Relaxed structures: amorphous Ba0.7La0.3O1.15 on 4H-SiC

The learned potential PET-MAD made the insulator by melting and quenching. DFT then relaxed each cell, the stacks only partly.

A periodic stack with two interfaces, and hydrogen caps where the channel is cut (Ba28C120H24La12O58Si120), relaxed in r2SCAN:
362
Lattice="9.2284 5.328 0 -9.2284 5.328 0 0 0 49.9223" pbc="T T T"
Si 1.538 7.969 0.031
C 1.555 4.43 0.532
C -6.163 7.064 0.544
C -0.027 1.772 0.568
Si -4.598 2.664 0.552
C 4.641 4.438 0.605
C -1.553 4.461 0.629
C -3.087 7.101 0.579
C -0.011 7.104 0.608
C 1.51 9.743 0.645
C -1.548 9.755 0.564
C -3.052 1.779 0.656
C -4.62 4.444 0.711
C 3.082 7.09 0.68
Si 0 1.778 2.473
Si -1.534 4.447 2.502
Si 1.544 4.429 2.461
Si 4.622 4.43 2.486
Si -6.16 7.098 2.464
Si -3.07 7.108 2.477
Si -0.012 7.109 2.492
Si -1.542 9.756 2.469
Si 1.523 9.768 2.511
Si -3.057 1.767 2.568
Si -4.614 4.456 2.589
Si 3.066 7.093 2.58
C -1.538 0.888 3.142
C 1.538 0.888 3.142
C -6.152 3.552 3.142
C -3.076 3.552 3.142
C 0 3.552 3.142
C 3.076 3.552 3.142
C 6.152 3.552 3.142
C -4.614 6.216 3.142
C -1.538 6.216 3.142
C 1.538 6.216 3.142
C 4.614 6.216 3.142
C 0 8.88 3.142
Si -1.538 0.888 5.036
Si 1.538 0.888 5.036
Si -6.152 3.552 5.036
Si -3.076 3.552 5.036
Si 0 3.552 5.036
Si 3.076 3.552 5.036
Si 6.152 3.552 5.036
Si -4.614 6.216 5.036
Si -1.538 6.216 5.036
Si 1.538 6.216 5.036
Si 4.614 6.216 5.036
Si 0 8.88 5.036
C -3.076 1.776 5.666
C 0 1.776 5.666
C 3.076 1.776 5.666
C -7.69 4.44 5.666
C -4.614 4.44 5.666
C -1.538 4.44 5.666
C 1.538 4.44 5.666
C 4.614 4.44 5.666
C 7.69 4.44 5.666
C -3.076 7.104 5.666
C 0 7.104 5.666
C 3.076 7.104 5.666
Si -3.076 1.776 7.554
Si 0 1.776 7.554
Si 3.076 1.776 7.554
Si -7.69 4.44 7.554
Si -4.614 4.44 7.554
Si -1.538 4.44 7.554
Si 1.538 4.44 7.554
Si 4.614 4.44 7.554
Si 7.69 4.44 7.554
Si -3.076 7.104 7.554
Si 0 7.104 7.554
Si 3.076 7.104 7.554
C 0 0 8.178
C -4.614 2.664 8.178
C -1.538 2.664 8.178
C 1.538 2.664 8.178
C 4.614 2.664 8.178
C -6.152 5.328 8.178
C -3.076 5.328 8.178
C 0 5.328 8.178
C 3.076 5.328 8.178
C 6.152 5.328 8.178
C -1.538 7.992 8.178
C 1.538 7.992 8.178
Si 0 0 10.071
Si -4.614 2.664 10.071
Si -1.538 2.664 10.071
Si 1.538 2.664 10.071
Si 4.614 2.664 10.071
Si -6.152 5.328 10.071
Si -3.076 5.328 10.071
Si 0 5.328 10.071
Si 3.076 5.328 10.071
Si 6.152 5.328 10.071
Si -1.538 7.992 10.071
Si 1.538 7.992 10.071
C -3.076 1.776 10.702
C 0 1.776 10.702
C 3.076 1.776 10.702
C -7.69 4.44 10.702
C -4.614 4.44 10.702
C -1.538 4.44 10.702
C 1.538 4.44 10.702
C 4.614 4.44 10.702
C 7.69 4.44 10.702
C -3.076 7.104 10.702
C 0 7.104 10.702
C 3.076 7.104 10.702
H -3.076 1.776 11.772
H 0 1.776 11.772
H 3.076 1.776 11.772
H -7.69 4.44 11.772
H -4.614 4.44 11.772
H -1.538 4.44 11.772
H 1.538 4.44 11.772
H 4.614 4.44 11.772
H 7.69 4.44 11.772
H -3.076 7.104 11.772
H 0 7.104 11.772
H 3.076 7.104 11.772
H -3.076 1.776 15.632
H 0 1.776 15.632
H 3.076 1.776 15.632
H -7.69 4.44 15.632
H -4.614 4.44 15.632
H -1.538 4.44 15.632
H 1.538 4.44 15.632
H 4.614 4.44 15.632
H 7.69 4.44 15.632
H -3.076 7.104 15.632
H 0 7.104 15.632
H 3.076 7.104 15.632
C -3.076 1.776 16.702
C 0 1.776 16.702
C 3.076 1.776 16.702
C -7.69 4.44 16.702
C -4.614 4.44 16.702
C -1.538 4.44 16.702
C 1.538 4.44 16.702
C 4.614 4.44 16.702
C 7.69 4.44 16.702
C -3.076 7.104 16.702
C 0 7.104 16.702
C 3.076 7.104 16.702
Si 0 0 17.333
Si -4.614 2.664 17.333
Si -1.538 2.664 17.333
Si 1.538 2.664 17.333
Si 4.614 2.664 17.333
Si -6.152 5.328 17.333
Si -3.076 5.328 17.333
Si 0 5.328 17.333
Si 3.076 5.328 17.333
Si 6.152 5.328 17.333
Si -1.538 7.992 17.333
Si 1.538 7.992 17.333
C 0 0 19.227
C -4.614 2.664 19.227
C -1.538 2.664 19.227
C 1.538 2.664 19.227
C 4.614 2.664 19.227
C -6.152 5.328 19.227
C -3.076 5.328 19.227
C 0 5.328 19.227
C 3.076 5.328 19.227
C 6.152 5.328 19.227
C -1.538 7.992 19.227
C 1.538 7.992 19.227
Si -3.076 1.776 19.85
Si 0 1.776 19.85
Si 3.076 1.776 19.85
Si -7.69 4.44 19.85
Si -4.614 4.44 19.85
Si -1.538 4.44 19.85
Si 1.538 4.44 19.85
Si 4.614 4.44 19.85
Si 7.69 4.44 19.85
Si -3.076 7.104 19.85
Si 0 7.104 19.85
Si 3.076 7.104 19.85
C -3.076 1.776 21.738
C 0 1.776 21.738
C 3.076 1.776 21.738
C -7.69 4.44 21.738
C -4.614 4.44 21.738
C -1.538 4.44 21.738
C 1.538 4.44 21.738
C 4.614 4.44 21.738
C 7.69 4.44 21.738
C -3.076 7.104 21.738
C 0 7.104 21.738
C 3.076 7.104 21.738
Si -1.538 0.888 22.369
Si 1.538 0.888 22.369
Si -6.152 3.552 22.369
Si -3.076 3.552 22.369
Si 0 3.552 22.369
Si 3.076 3.552 22.369
Si 6.152 3.552 22.369
Si -4.614 6.216 22.369
Si -1.538 6.216 22.369
Si 1.538 6.216 22.369
Si 4.614 6.216 22.369
Si 0 8.88 22.369
C -1.538 0.888 24.262
C 1.538 0.888 24.262
C -6.152 3.552 24.262
C -3.076 3.552 24.262
C 0 3.552 24.262
C 3.076 3.552 24.262
C 6.152 3.552 24.262
C -4.614 6.216 24.262
C -1.538 6.216 24.262
C 1.538 6.216 24.262
C 4.614 6.216 24.262
C 0 8.88 24.262
Si 4.595 4.44 24.843
Si 7.694 4.446 24.776
Si -3.088 7.08 24.827
Si 0.017 7.093 24.85
Si -3.083 1.788 24.878
Si 0.013 1.78 24.938
Si -4.614 4.431 24.944
Si -1.528 4.43 24.929
Si 1.535 4.432 24.939
Si -7.681 4.459 24.942
Si 3.087 1.783 24.952
Si 3.067 7.113 24.951
C 7.666 4.427 26.672
C 4.593 4.451 26.722
C -3.066 7.057 26.702
C -3.082 1.786 26.822
C 0.002 1.767 26.83
C -4.594 4.423 26.845
C -1.514 4.429 26.813
C 1.546 4.427 26.831
C -7.699 4.496 26.847
C 0.023 7.11 26.759
C -6.084 7.141 26.871
C 3.044 7.116 26.866
Si -1.541 7.961 26.883
Si 6.122 5.327 26.999
Si -4.481 8.044 27.441
Si 1.56 2.648 27.537
Si -1.518 2.663 27.504
Si -3.034 5.302 27.473
Si 0.021 5.324 27.476
Si 3.071 5.318 27.491
Si 9.15 5.324 27.459
Si -6.101 5.36 27.52
Si 1.505 8.067 27.507
Si 4.579 7.98 27.552
O -3.916 8.303 28.939
O 8.641 5.141 28.991
O -1.638 2.606 29.1
O 3.252 5.181 29.081
O -5.994 5.38 29.135
O -2.947 5.484 29.076
O 0.044 5.524 29.071
O 1.25 8.175 29.093
O 1.547 2.569 29.154
O 4.603 7.906 29.176
Ba -1.419 7.602 29.933
Ba 6.516 6.095 30.607
La -4.342 4.491 30.735
Ba -8.029 5.624 30.679
Ba 3.686 3.166 30.787
Ba -0.198 3.752 30.827
Ba 2.438 6.831 30.786
O -4.304 6.365 32.166
O -2.597 3.707 32.296
O -6.384 4.011 32.282
O -1.855 8.095 32.272
O 4.33 5.462 32.418
O 8.307 5.64 32.383
O 0.235 5.901 32.479
O 1.745 2.468 32.595
La -2.033 6.028 33.202
Ba 0.307 8.826 33.555
La -6.07 6.172 33.767
Ba 2.122 4.768 33.949
Ba 5.937 4.181 34.018
Ba -0.653 1.98 34.149
Ba 4.68 7.881 34.124
O -7.973 5.613 35.227
O -1.601 7.203 35.191
O 3.871 2.718 35.335
O -4.764 4.889 35.324
O 6.277 6.25 35.628
O 2.599 7.116 35.739
O 0.497 3.957 35.873
Ba 0.242 6.298 36.728
Ba -3.661 6.607 36.681
Ba 1.91 2.362 36.964
Ba -6.683 4.16 36.969
Ba 4.005 5.999 37.669
Ba 7.442 6.199 37.874
O -8.512 5.45 38.818
O -4.828 5.596 38.876
O 2.078 7.17 38.993
O -0.809 6.196 39.178
O 2.561 3.642 39.312
O 6.559 4.315 39.307
O 5.488 7.395 39.305
Ba -2.495 4.423 39.855
Ba -0.353 8.632 39.93
Ba -4.403 7.899 40.047
La 1.152 5.277 40.218
O -0.217 3.403 40.444
Ba -5.832 3.491 40.404
La 1.207 1.631 40.453
Ba 6.057 5.943 41.522
O -0.443 1.138 42.228
O -6.561 6.44 42.232
O 5.309 3.485 42.395
O -2.169 4.886 42.419
O 0.835 8.419 42.355
O 4.138 7.606 42.514
O 1.574 4.694 42.574
La -0.471 3.427 43.17
Ba -1.807 7.342 43.392
La 3.292 3.263 43.466
La -8.239 5.235 43.64
La 2.246 6.944 43.74
Ba -4.092 4.262 43.931
O 1.272 2.177 44.867
O 3.541 5.066 44.886
O -1.751 3.452 45.186
O -3.466 6.582 45.234
O 2.479 8.884 45.174
O 8.556 4.941 45.346
O 0.01 6.65 45.295
Ba 5.801 4.059 46.494
La -0.545 1.646 46.697
Ba 1.701 4.646 46.691
La -1.823 5.468 46.683
Ba -5.824 6.513 46.723
La 0.342 8.597 46.736
Ba 4.133 7.855 47.409
O 1.438 2.525 48.156
O 4.573 2.747 48.228
O 6.216 5.627 48.248
O -1.537 7.937 48.151
O 0.053 10.573 48.226
O -1.698 2.828 48.261
O -6.106 4.851 48.346
O -3.346 5.22 48.308
O -0.116 5.367 48.269
O 3.325 5.545 48.277
O 1.72 7.823 48.347
Si 1.516 2.621 49.8
Si 4.607 2.667 49.847
Si 6.165 5.351 49.845
Si -1.553 7.974 49.804
Si -1.555 2.72 49.877
Si -6.181 5.233 49.914
Si -3.111 5.321 49.912
Si -0.016 5.338 49.887
Si 3.14 5.324 49.871
Si -0.005 10.632 49.863
